Relaxed structures from a DFT study of a Si dangling bond (backed by one Ge, one O and one Si) near the interface of HfO2/SiO2 on Si0.75Ge0.25(001) strained to Si

They can include metastable forms and reference structures, such as a clean host or a free molecule. Learned potentials proposed many of the starting structures, and made any amorphous part.

A reaction's end (FGe22H5Hf33O131Si100), relaxed in r2SCAN:
292
Lattice="10.8885 0 0 0 10.8885 0 1.0626 -0.3853 38.1647" pbc="T T T"
O 2.837 2.761 0.076
O 8.305 8.131 0.124
Si 4.043 3.858 0.22
Si 9.47 9.266 0.197
Si 1.588 1.744 0.322
Si 1.992 7.052 0.289
Si 4.063 9.383 0.273
Si 7.199 6.976 0.396
Si 7.497 1.797 0.482
Si 9.136 3.566 0.48
Ge 2.82 0.05 1.533
Si 0.237 8.132 1.492
Si 8.508 0.046 1.63
Si 5.671 2.768 1.602
Si 3.063 5.5 1.633
Ge 5.581 8.175 1.623
Ge 8.296 5.383 1.726
Ge 0.06 2.747 1.758
Si 4.287 1.368 2.928
Ge 1.55 4.204 2.989
Si 9.801 6.783 2.952
Si 1.513 9.515 2.962
Ge 7.012 9.607 2.961
Si 6.908 4.085 3.127
Si 4.328 6.8 3.103
Si 9.759 1.287 3.168
Ge 2.924 2.727 4.347
Ge 8.394 8.151 4.337
Si 5.604 0.034 4.363
Si 8.337 2.706 4.419
Si 0.192 5.499 4.423
Si 2.903 8.192 4.361
Si 5.642 5.465 4.506
Si 0.25 10.835 4.461
Si 6.966 1.359 5.743
Si 1.556 6.844 5.743
Si 1.581 1.358 5.793
Si 4.249 4.096 5.775
Si 9.726 4.09 5.769
Si 7.033 6.822 5.813
Si 4.277 9.541 5.758
Si 9.732 9.509 5.764
Ge 8.344 -0.008 7.123
Si 0.201 2.724 7.145
Ge 5.602 2.707 7.135
Ge 2.892 5.47 7.148
Si 2.958 0.033 7.157
Si 8.401 5.464 7.161
Ge 11.059 8.136 7.159
Si 5.647 8.186 7.153
Si 9.727 1.36 8.506
Si 1.533 4.093 8.539
Ge 6.991 4.108 8.528
Si 4.303 6.809 8.527
Ge 1.562 9.553 8.529
Si 4.285 1.36 8.579
Si 9.713 6.79 8.591
Si 6.996 9.527 8.552
Si 5.679 0.016 9.929
Si 11.027 -0.008 9.888
Ge 8.348 2.681 9.933
Si 2.939 2.781 9.893
Si 11.083 5.434 9.939
Si 5.615 5.456 9.922
Ge 2.954 8.161 9.945
Si 8.348 8.177 9.934
Si 1.542 1.376 11.117
Si 4.302 4.103 11.347
Si 9.688 4.092 11.269
Si 1.552 6.79 11.314
Si 6.958 6.82 11.264
Si 4.36 9.547 11.284
Si 9.686 9.546 11.335
Si 6.994 1.329 11.39
Ge 2.94 0.089 12.505
Ge 11.046 2.634 12.53
Ge 8.294 5.448 12.653
Si 2.962 5.511 12.695
Ge 5.672 8.177 12.745
Si 11.08 8.173 12.652
Si 8.33 -0.033 12.801
Si 5.653 2.717 12.754
Ge 1.559 4.03 13.872
Si 1.633 9.565 13.874
Si 9.7 6.835 14.001
Si 4.284 1.308 14.067
Si 9.758 1.32 14.074
Si 6.972 4.089 14.158
Si 4.215 6.895 14.176
Ge 7.035 9.502 14.352
Si 10.911 5.238 15.145
Si 2.643 2.474 15.231
Si 0.547 0.163 15.282
Si 8.721 2.993 15.33
Si 5.814 5.744 15.439
Si 3.252 8.755 15.354
Si 5.052 10.398 15.396
Si 8.252 7.787 15.604
O 1.581 1.339 15.757
O 9.831 4.144 15.78
O 7.043 6.729 15.87
O 0.879 6.153 16.206
O 3.071 3.28 16.578
O 8.191 2.23 16.669
O 11.164 10.232 16.717
H 5.28 -0.051 16.803
O 2.492 8.682 16.842
O 5.082 5.424 16.867
H 1.394 5.706 16.885
O 8.944 7.959 17.08
H 9.671 10.468 17.389
Si 1.279 9.344 17.701
F 8.821 10.609 17.777
O 6.545 3.636 18.013
Si 2.63 3.353 18.132
Si 7.882 2.731 18.176
O 1.122 4.015 18.228
Si 5.338 4.674 18.269
O 10.039 5.87 18.261
Si 9.792 7.463 18.372
O 11.211 8.248 18.401
O 9.287 3.411 18.677
O 2.68 1.882 18.759
O 3.868 4.184 18.792
Si 10.538 4.451 18.858
O 1.931 10.264 18.857
O 7.376 1.597 19.186
O 5.933 5.606 19.453
Si 2.051 0.75 19.71
O 8.987 7.747 19.784
O 11.446 1.292 20.069
O 6.642 10.102 20.148
Si 7.512 0.577 20.417
O 10.791 4.657 20.428
O 9.106 0.291 20.609
Si 6.387 5.203 20.96
O 2.917 0.557 21.052
Si 10.373 1.044 21.23
O 7.837 4.544 21.213
Si 9.188 7.999 21.377
Hf 5.995 8.818 21.471
O 5.289 4.166 21.594
O 6.385 6.671 21.672
O 10.366 8.955 21.733
O 7.063 1.215 21.828
O 3.249 5.755 21.821
Hf 9.71 4.464 22.005
O 4.147 8.23 22.043
O 10.019 2.42 22.09
O 9.316 6.585 22.23
O 7.853 8.584 22.212
O 2.858 3.136 22.326
O 1.547 7.696 22.305
Si 3.891 4.364 22.35
O 11.027 0.278 22.504
Si 3.011 7.183 22.527
O 5.377 10.283 22.744
Hf 3.147 1.029 22.963
O 11.291 4.821 23.313
Hf 0.685 9.23 23.28
Hf 7.578 6.643 23.492
O 2.574 9.95 23.457
Hf 6.572 0.848 23.707
O 4.899 1.963 23.757
O 1.584 1.812 23.894
O 3.837 4.602 24.008
O 6.47 5.012 23.976
Hf 10.427 1.535 24.129
O 8.857 4.863 24.108
O 8.402 1.979 24.182
O 3.342 7.204 24.204
O 5.876 7.616 24.204
Hf 1.843 3.827 24.332
Hf 4.432 9.188 24.286
O 11.459 7.822 24.817
Hf 10.426 6.029 24.898
O 8.728 7.451 24.949
O 10.629 10.591 24.896
Hf 5.036 5.921 25.141
O 6.212 10.14 25.057
O 3.708 0.336 25.216
Hf 7.497 3.605 25.173
O 10.995 3.075 25.419
O 1.376 5.476 25.633
O 6.574 1.667 25.719
Hf 4.538 2.196 25.89
O 2.712 3.008 26.058
O 5.583 4.01 26.085
Hf 2.152 7.313 26.167
O 3.71 8.769 26.19
O 6.696 6.264 26.483
O 3.756 6.02 26.666
O 8.594 9.762 26.685
O 9.782 5.987 26.771
Hf 6.809 -0.254 26.921
Hf 8.291 7.58 26.944
Hf 10.513 10.412 26.947
O 1.448 0.769 27.005
O 1.272 9.112 27.027
O 7.991 3.75 27.065
Hf 3.011 10.467 27.062
O 9.917 1.446 27.186
Hf 0.932 2.709 27.313
O 4.685 0.875 27.514
O 6.487 8.803 27.716
Hf 6.503 4.906 28.049
O 1.94 6.897 28.229
O 9.965 7.936 28.181
O 7.262 1.121 28.355
O 10.383 3.904 28.361
Hf 8.87 2.485 28.534
O 2.234 3.781 28.476
O 4.899 3.65 28.601
Hf 3.369 5.463 28.647
O 8.014 6.163 28.708
Hf 9.946 5.844 28.91
O 5.216 6.373 29.006
O 2.761 9.713 29.024
O 10.612 10.326 29.032
Hf 0.825 8.502 29.135
Hf 5.592 1.869 29.361
O 0.916 1.857 29.503
Hf 5.757 8.313 29.546
O 7.291 3.459 29.559
O 5.403 10.47 29.817
O 3.722 1.495 30.052
O 11.062 6.925 30.271
O 9.271 1.872 30.43
Hf 2.349 2.957 30.354
O 2.9 5.1 30.535
O 7.373 8.189 30.523
Hf 10.891 0.48 30.741
Hf 3.6 10.35 30.675
O 9.527 4.657 30.891
O 4.391 8.455 31.043
O 0.909 9.35 31.043
O 5.841 2.494 31.393
Hf 7.92 3.232 31.549
O 1.939 0.844 31.755
O 1.044 3.677 31.804
Si 10.565 4.492 32.108
Si 7.699 8.391 32.092
O 3.49 3.366 32.227
O 7.061 4.918 32.221
Hf 11.152 7.856 32.296
O 9.87 0.08 32.43
O 2.38 7.2 32.414
O 9.16 7.83 32.36
O 7.45 9.94 32.46
Hf 2.501 5.171 32.61
Si 4.822 2.588 32.667
O 7.794 1.692 32.782
O 11.222 5.8 32.778
O 6.486 7.579 32.907
O 3.203 9.824 32.855
O 4.253 1.104 33.038
Si 8.396 0.232 33.072
Si 2.74 0.463 33.143
O 4.711 5.929 33.089
Hf 4.041 7.937 33.114
O 9.742 3.572 33.205
Si 6.36 5.925 33.237
O 5.43 3.309 33.999
O 11.186 8.709 34.087
O 1.912 0.767 34.459
O 2.425 5.172 34.572
O 7.171 5.823 34.65
O 8.248 0.046 34.695
Si 9.963 3.418 34.867
O 3.402 7.586 34.97
O 11.492 2.871 35.202
O 8.772 2.489 35.407
O 9.624 4.898 35.408
O 9.245 7.454 35.39
O 3.473 2.53 35.475
Si 5.1 2.784 35.525
Si 10.745 8.121 35.515
Si 1.941 1.95 35.578
Si 8.475 6.044 35.605
Si 2.424 6.423 35.593
Si 7.79 1.221 35.704
O 6.177 1.549 35.658
O 11.806 6.956 35.875
O 5.435 3.777 36.778
O 10.804 9.195 36.765
O 1.844 1.259 37.04
O 2.832 5.846 37.062
O 7.86 5.967 37.107
O 8.111 0.754 37.207
H 5.779 9.57 37.23
H 10.699 3.617 37.327
O 4.011 7.9 37.963

A reaction's end (FGe22H3Hf33O130Si100), relaxed in r2SCAN:
289
Lattice="10.8885 0 0 0 10.8885 0 1.0626 -0.3853 38.1647" pbc="T T T"
O 2.844 2.766 0.082
O 8.313 8.136 0.131
Si 4.049 3.864 0.225
Si 9.477 9.273 0.202
Si 1.595 1.75 0.329
Si 1.999 7.059 0.295
Si 4.071 9.39 0.281
Si 7.206 6.982 0.403
Si 7.503 1.804 0.488
Si 9.144 3.573 0.487
Ge 2.828 0.058 1.542
Si 0.245 8.139 1.5
Si 8.516 0.053 1.637
Si 5.678 2.776 1.609
Si 3.071 5.508 1.64
Ge 5.589 8.181 1.631
Ge 8.304 5.391 1.735
Ge 0.068 2.755 1.766
Si 4.295 1.376 2.938
Ge 1.558 4.212 2.997
Si 9.809 6.791 2.962
Si 1.521 9.523 2.97
Ge 7.021 9.615 2.97
Si 6.917 4.092 3.135
Si 4.336 6.807 3.111
Si 9.767 1.294 3.176
Ge 8.403 8.16 4.347
Si 5.614 0.042 4.373
Ge 2.932 2.736 4.357
Si 8.346 2.714 4.428
Si 0.203 5.508 4.434
Si 2.912 8.2 4.37
Si 0.259 -0.045 4.47
Si 5.651 5.473 4.515
Si 1.589 1.368 5.803
Si 6.976 1.368 5.754
Si 4.258 4.105 5.785
Si 9.735 4.097 5.779
Si 7.042 6.831 5.823
Si 1.567 6.853 5.755
Si 4.286 9.549 5.768
Si 9.741 9.519 5.775
Ge 8.355 0.003 7.137
Ge 5.611 2.716 7.145
Si 2.966 0.042 7.166
Si 0.21 2.732 7.158
Ge 2.905 5.481 7.161
Si 8.411 5.473 7.17
Ge 11.069 8.146 7.169
Si 5.657 8.195 7.165
Si 9.736 1.371 8.524
Si 1.544 4.103 8.549
Ge 6.999 4.119 8.538
Si 4.315 6.819 8.544
Ge 1.57 9.565 8.54
Si 4.293 1.369 8.588
Si 9.723 6.799 8.6
Si 7.007 9.536 8.563
Si 5.688 0.026 9.937
Si 11.036 0 9.906
Ge 8.355 2.697 9.948
Si 2.949 2.792 9.903
Si 11.095 5.445 9.95
Si 5.631 5.467 9.94
Si 8.359 8.184 9.944
Ge 2.961 8.174 9.957
Si 1.554 1.387 11.13
Si 9.7 4.109 11.284
Si 1.56 6.803 11.328
Si 6.979 6.829 11.286
Si 4.371 9.559 11.294
Si 6.999 1.341 11.4
Si 4.313 4.112 11.357
Si 9.695 9.547 11.352
Ge 2.954 0.102 12.517
Ge 11.051 2.644 12.539
Si 2.979 5.529 12.703
Ge 8.324 5.469 12.687
Si 11.093 8.181 12.678
Si 8.334 -0.025 12.805
Si 5.66 2.728 12.769
Ge 5.677 8.183 12.756
Ge 1.575 4.046 13.868
Si 1.641 9.588 13.885
Si 4.285 1.326 14.086
Si 9.767 1.317 14.076
Si 9.719 6.862 14.065
Si 6.985 4.101 14.169
Si 4.229 6.903 14.197
Ge 7.029 9.52 14.357
Si 2.637 2.491 15.245
Si 10.914 5.208 15.159
Si 0.54 0.165 15.311
Si 8.721 2.978 15.33
Si 3.249 8.76 15.368
Si 5.047 10.409 15.408
Si 5.834 5.751 15.458
Si 8.243 7.831 15.64
O 1.564 1.365 15.752
O 9.842 4.121 15.79
O 7.056 6.745 15.897
F 0.912 5.929 16.286
O 3.052 3.302 16.587
O 8.187 2.21 16.669
O 11.178 10.233 16.715
H 5.288 -0.046 16.815
O 2.476 8.657 16.841
O 5.113 5.394 16.876
O 8.895 8.068 17.131
Si 1.265 9.351 17.693
Si 2.584 3.373 18.134
O 6.471 3.541 18.064
Si 7.86 2.713 18.174
O 9.998 5.895 18.187
O 1.058 3.953 18.259
Si 5.308 4.643 18.285
Si 9.779 7.487 18.375
O 11.21 8.24 18.395
O 2.684 1.89 18.748
O 9.226 3.455 18.675
O 3.822 4.21 18.802
Si 10.499 4.484 18.827
O 1.944 10.257 18.85
O 7.451 1.484 19.116
O 5.941 5.573 19.453
Si 2.057 0.751 19.69
O 8.992 7.742 19.801
O 0.558 1.278 20.055
O 6.66 10.065 20.144
Si 7.526 0.54 20.414
O 10.728 4.734 20.398
O 9.121 0.251 20.609
O 2.919 0.564 21.04
Si 6.38 5.184 20.967
Si 10.384 1.029 21.22
O 7.823 4.525 21.238
Si 9.186 7.988 21.395
Hf 5.99 8.794 21.474
O 5.276 4.151 21.596
O 6.376 6.655 21.673
O 7.063 1.211 21.801
O 3.242 5.75 21.825
O 10.355 8.95 21.758
Hf 9.707 4.458 21.996
O 4.139 8.223 22.046
O 10.022 2.412 22.067
O 9.312 6.576 22.246
O 7.845 8.567 22.224
O 2.843 3.133 22.326
O 1.54 7.69 22.314
Si 3.88 4.357 22.352
O 11.042 0.276 22.499
Si 3.004 7.177 22.532
O 5.384 10.271 22.736
Hf 3.138 1.026 22.948
O 11.283 4.808 23.311
Hf 0.686 9.228 23.29
Hf 7.572 6.631 23.498
O 2.578 9.947 23.453
Hf 6.57 0.844 23.692
O 4.894 1.95 23.743
O 1.583 1.807 23.898
O 3.832 4.591 24.01
O 6.461 5 23.98
Hf 10.427 1.533 24.12
O 8.851 4.857 24.115
O 8.4 1.974 24.166
O 3.337 7.198 24.208
O 5.87 7.608 24.204
Hf 1.838 3.821 24.335
Hf 4.43 9.187 24.287
O 11.454 7.82 24.824
Hf 10.421 6.025 24.896
O 10.627 10.594 24.895
O 8.722 7.445 24.951
O 6.213 10.14 25.049
Hf 5.03 5.914 25.145
O 3.709 0.328 25.219
Hf 7.494 3.598 25.173
O 10.99 3.065 25.42
O 1.371 5.472 25.63
O 6.572 1.663 25.704
Hf 4.533 2.19 25.88
O 2.708 3.003 26.061
O 5.579 4.002 26.091
Hf 2.148 7.308 26.171
O 3.708 8.764 26.191
O 6.691 6.262 26.484
O 3.751 6.014 26.669
O 8.595 9.76 26.683
O 9.78 5.985 26.771
Hf 6.811 -0.254 26.914
Hf 8.289 7.577 26.945
Hf 10.514 10.41 26.95
O 1.447 0.766 27.009
O 1.272 9.11 27.03
O 7.987 3.747 27.065
Hf 3.012 10.465 27.065
O 9.916 1.442 27.192
Hf 0.93 2.705 27.317
O 4.683 0.881 27.513
O 6.485 8.807 27.716
Hf 6.501 4.906 28.051
O 1.936 6.894 28.232
O 9.964 7.935 28.181
O 7.257 1.122 28.349
O 10.381 3.903 28.361
Hf 8.868 2.485 28.536
O 2.232 3.781 28.479
O 4.896 3.659 28.614
Hf 3.37 5.461 28.653
O 8.014 6.161 28.709
Hf 9.946 5.844 28.911
O 5.215 6.379 29.007
O 2.762 9.71 29.027
O 10.611 10.324 29.033
Hf 0.825 8.501 29.137
Hf 5.589 1.87 29.361
O 0.915 1.856 29.507
Hf 5.757 8.318 29.547
O 7.29 3.458 29.561
O 5.401 10.474 29.819
O 3.72 1.496 30.054
O 11.059 6.926 30.274
O 9.268 1.869 30.431
Hf 2.348 2.958 30.358
O 2.896 5.101 30.54
O 7.373 8.194 30.525
Hf 10.89 0.479 30.743
Hf 3.598 10.351 30.679
O 9.527 4.655 30.894
O 4.394 8.458 31.047
O 0.909 9.35 31.046
O 5.842 2.493 31.396
Hf 7.919 3.232 31.552
O 1.938 0.845 31.759
O 1.045 3.676 31.81
Si 10.566 4.492 32.112
Si 7.7 8.393 32.094
O 3.492 3.368 32.229
O 7.063 4.918 32.227
Hf 11.153 7.857 32.299
O 9.871 0.082 32.435
O 2.382 7.201 32.417
O 9.161 7.832 32.362
O 7.451 9.941 32.467
Hf 2.502 5.172 32.616
Si 4.823 2.589 32.67
O 7.796 1.694 32.787
O 11.222 5.801 32.78
O 6.488 7.579 32.91
O 3.202 9.825 32.858
O 4.253 1.105 33.042
Si 8.397 0.234 33.078
Si 2.739 0.464 33.147
O 4.713 5.931 33.095
Hf 4.043 7.939 33.117
O 9.743 3.574 33.211
Si 6.362 5.926 33.242
O 5.432 3.309 34.003
O 11.188 8.71 34.09
O 1.914 0.77 34.465
O 2.426 5.176 34.578
O 8.251 0.05 34.702
O 7.174 5.826 34.656
Si 9.966 3.422 34.872
O 3.404 7.591 34.974
O 11.494 2.874 35.209
O 8.775 2.494 35.413
O 9.627 4.902 35.414
O 9.248 7.458 35.396
O 3.476 2.534 35.481
Si 5.103 2.787 35.53
Si 10.747 8.125 35.52
Si 1.944 1.953 35.584
Si 8.478 6.048 35.611
Si 2.427 6.428 35.599
Si 7.793 1.225 35.711
O 6.18 1.552 35.665
O 11.808 6.96 35.881
O 5.439 3.781 36.782
O 10.808 9.2 36.769
O 1.85 1.264 37.047
O 2.837 5.854 37.068
O 7.866 5.972 37.114
O 8.116 0.76 37.215
H 5.788 9.577 37.239
H 10.706 3.626 37.335
O 4.019 7.907 37.97

A reaction's end (FGe22H5Hf33O131Si100), relaxed in HSE06:
292
Lattice="10.8885 0 0 0 10.8885 0 1.0626 -0.3853 38.1647" pbc="T T T"
O 2.846 2.756 0.114
Si 4.05 3.851 0.237
O 8.316 8.132 0.16
Si 9.481 9.263 0.211
Si 1.6 1.737 0.343
Si 2.003 7.06 0.298
Si 4.071 9.389 0.29
Si 7.208 6.979 0.412
Si 7.5 1.795 0.504
Si 9.136 3.559 0.506
Si 0.249 8.133 1.508
Si 8.519 0.044 1.642
Ge 2.831 0.051 1.558
Si 5.678 2.769 1.624
Si 3.073 5.504 1.639
Ge 5.588 8.176 1.638
Ge 8.303 5.384 1.745
Ge 0.066 2.746 1.773
Si 4.298 1.37 2.948
Ge 1.558 4.21 2.994
Si 9.814 6.785 2.964
Si 1.52 9.515 2.979
Ge 7.021 9.611 2.973
Si 6.915 4.087 3.144
Si 4.336 6.798 3.116
Si 9.767 1.284 3.182
Ge 8.405 8.154 4.345
Si 5.616 0.037 4.376
Ge 2.932 2.734 4.355
Si 8.348 2.709 4.427
Si 0.203 5.502 4.433
Si 2.914 8.194 4.37
Si 5.651 5.469 4.519
Si 0.26 10.837 4.474
Si 6.977 1.363 5.75
Si 1.567 6.848 5.75
Si 1.59 1.365 5.801
Si 4.257 4.101 5.783
Si 9.737 4.092 5.775
Si 7.044 6.828 5.822
Si 4.287 9.544 5.766
Si 9.742 9.514 5.772
Ge 8.357 -0.001 7.131
Ge 5.612 2.712 7.138
Si 2.97 0.04 7.159
Si 0.211 2.73 7.153
Ge 2.905 5.478 7.156
Si 8.414 5.47 7.163
Ge 11.07 8.141 7.163
Si 5.659 8.193 7.16
Si 9.739 1.368 8.515
Si 1.544 4.1 8.543
Ge 7.002 4.117 8.527
Si 4.317 6.817 8.535
Ge 1.572 9.562 8.529
Si 4.295 1.366 8.581
Si 9.724 6.794 8.593
Si 7.008 9.534 8.556
Si 5.691 0.025 9.927
Si 11.038 -0.003 9.89
Ge 8.357 2.695 9.937
Si 2.952 2.791 9.891
Si 11.097 5.443 9.94
Si 5.633 5.465 9.925
Ge 2.965 8.174 9.946
Si 8.361 8.182 9.932
Si 1.557 1.384 11.108
Si 4.317 4.112 11.342
Si 9.702 4.108 11.27
Si 1.562 6.803 11.314
Si 6.978 6.827 11.266
Si 9.697 9.547 11.334
Si 4.376 9.558 11.281
Si 7 1.342 11.389
Ge 2.958 0.104 12.497
Ge 11.053 2.638 12.516
Si 2.987 5.534 12.68
Ge 8.321 5.468 12.668
Ge 5.683 8.181 12.738
Si 11.092 8.182 12.658
Si 8.339 -0.025 12.783
Si 5.663 2.732 12.756
Ge 1.584 4.044 13.835
Si 1.641 9.589 13.86
Si 9.718 6.861 14.04
Si 4.288 1.329 14.066
Si 9.771 1.314 14.054
Si 6.988 4.104 14.156
Si 4.233 6.905 14.179
Ge 7.04 9.516 14.329
Si 10.917 5.205 15.119
Si 2.639 2.493 15.222
Si 0.546 0.168 15.284
Si 8.728 2.975 15.306
Si 3.251 8.764 15.337
Si 5.84 5.76 15.442
Si 5.053 10.403 15.369
Si 8.253 7.832 15.621
O 1.564 1.37 15.712
O 9.843 4.123 15.743
O 7.048 6.767 15.888
F 0.913 5.924 16.243
O 3.045 3.297 16.568
O 8.212 2.21 16.653
O 11.196 10.244 16.69
H 5.295 -0.068 16.783
O 2.497 8.681 16.819
O 5.126 5.417 16.872
O 8.9 8.07 17.113
Si 1.284 9.372 17.672
O 6.503 3.556 18.011
Si 2.583 3.366 18.116
Si 7.897 2.737 18.151
Si 5.315 4.608 18.248
O 10.034 5.926 18.183
O 1.079 3.98 18.26
Si 9.797 7.512 18.361
O 11.223 8.265 18.366
O 9.251 3.498 18.624
O 2.675 1.89 18.73
H 5.6 8.567 18.69
O 3.84 4.183 18.77
Si 10.521 4.513 18.825
O 1.955 10.271 18.832
O 7.488 1.556 19.136
H 5.471 7.09 19.298
O 5.924 5.544 19.444
O 5.271 8.053 19.433
Si 2.063 0.756 19.687
O 9.006 7.776 19.776
O 0.568 1.28 20.057
O 6.669 10.18 20.155
Si 7.544 0.617 20.441
O 10.717 4.736 20.397
O 9.13 0.295 20.621
O 2.926 0.572 21.027
Si 6.365 5.153 20.99
Si 10.401 1.048 21.232
O 7.807 4.5 21.22
Si 9.149 7.994 21.381
Hf 5.928 8.804 21.366
O 5.246 4.131 21.582
O 6.328 6.624 21.672
O 7.084 1.289 21.822
O 3.257 5.771 21.841
O 10.307 8.939 21.809
Hf 9.697 4.471 22.004
O 10.046 2.426 22.079
O 9.262 6.571 22.209
O 4.155 8.24 22.191
O 7.778 8.548 22.151
O 2.822 3.149 22.33
O 1.549 7.709 22.319
Si 3.864 4.361 22.362
O 11.043 0.278 22.501
Si 2.997 7.179 22.58
O 5.326 10.327 22.709
Hf 3.141 1.014 22.948
O 11.267 4.818 23.317
Hf 0.674 9.232 23.306
Hf 7.539 6.645 23.492
O 2.557 9.964 23.471
Hf 6.541 0.853 23.677
O 4.87 1.968 23.748
O 1.583 1.811 23.897
O 3.824 4.59 24.014
O 6.455 5.001 23.986
Hf 10.429 1.537 24.123
O 8.838 4.864 24.1
O 8.402 1.982 24.183
O 3.313 7.173 24.247
Hf 1.827 3.82 24.342
O 5.863 7.587 24.255
Hf 4.444 9.182 24.264
O 11.443 7.816 24.831
Hf 10.408 6.024 24.903
O 8.711 7.432 24.946
O 10.623 10.599 24.898
O 6.23 10.135 25.021
O 3.719 0.332 25.227
Hf 7.49 3.599 25.177
Hf 5.024 5.899 25.167
O 10.99 3.062 25.424
O 1.354 5.472 25.635
O 6.555 1.661 25.686
Hf 4.521 2.187 25.876
O 2.697 3.006 26.063
O 5.576 3.997 26.099
Hf 2.145 7.305 26.175
O 3.691 8.77 26.176
O 6.69 6.249 26.504
O 3.742 6.011 26.687
O 8.598 9.751 26.686
O 9.76 5.98 26.774
Hf 6.815 -0.257 26.892
Hf 8.285 7.566 26.947
O 1.447 0.762 27.014
O 1.267 9.107 27.038
Hf 10.517 10.414 26.952
O 7.973 3.735 27.076
Hf 3.012 10.458 27.063
O 9.923 1.442 27.203
Hf 0.928 2.7 27.323
O 4.68 0.883 27.513
O 6.485 8.816 27.717
Hf 6.5 4.9 28.067
O 1.935 6.89 28.24
O 9.964 7.915 28.186
O 7.25 1.117 28.335
O 10.372 3.896 28.367
Hf 8.86 2.477 28.538
O 2.228 3.773 28.491
O 4.898 3.66 28.634
Hf 3.368 5.457 28.662
O 8.012 6.156 28.721
Hf 9.943 5.841 28.911
O 5.208 6.382 29.016
O 2.765 9.703 29.029
O 10.611 10.312 29.033
Hf 0.822 8.494 29.136
Hf 5.586 1.855 29.361
O 0.914 1.85 29.525
Hf 5.759 8.324 29.549
O 7.287 3.441 29.573
O 5.393 10.472 29.819
O 3.721 1.491 30.065
O 11.053 6.921 30.278
O 9.256 1.849 30.429
Hf 2.349 2.953 30.367
O 2.888 5.087 30.547
O 7.372 8.211 30.533
Hf 10.884 0.468 30.743
Hf 3.594 10.349 30.682
O 9.534 4.625 30.923
O 0.902 9.34 31.044
O 4.403 8.465 31.057
O 5.848 2.471 31.409
Hf 7.92 3.217 31.558
O 1.94 0.826 31.768
O 1.058 3.666 31.83
Si 10.578 4.473 32.134
Si 7.709 8.394 32.099
O 3.505 3.366 32.23
O 7.069 4.9 32.249
Hf 11.156 7.844 32.298
O 9.876 0.077 32.441
O 2.393 7.193 32.424
O 9.167 7.831 32.358
O 7.461 9.935 32.491
Hf 2.511 5.166 32.621
Si 4.825 2.577 32.676
O 7.813 1.688 32.803
O 11.236 5.791 32.779
O 6.505 7.571 32.912
O 3.21 9.82 32.865
Si 8.41 0.229 33.091
O 4.246 1.1 33.05
O 4.731 5.934 33.108
Hf 4.054 7.934 33.118
Si 2.739 0.454 33.154
O 9.774 3.563 33.246
Si 6.378 5.923 33.251
O 5.426 3.289 34.015
O 11.186 8.691 34.096
O 1.918 0.764 34.472
O 2.439 5.182 34.584
O 8.266 0.046 34.715
O 7.189 5.829 34.665
Si 9.984 3.41 34.901
O 3.421 7.592 34.979
O 11.509 2.862 35.249
O 8.798 2.476 35.438
O 9.628 4.884 35.445
O 9.266 7.439 35.415
O 3.486 2.508 35.505
Si 5.11 2.766 35.539
Si 10.761 8.114 35.528
Si 1.955 1.933 35.601
Si 8.487 6.038 35.626
Si 2.446 6.433 35.6
Si 7.807 1.217 35.723
O 6.197 1.543 35.672
O 11.831 6.964 35.893
O 5.442 3.754 36.797
O 10.812 9.185 36.782
O 1.868 1.236 37.061
O 2.852 5.861 37.072
O 7.868 5.974 37.125
O 8.113 0.758 37.232
H 5.787 9.579 37.251
H 10.694 3.61 37.353
O 4.014 7.915 37.987
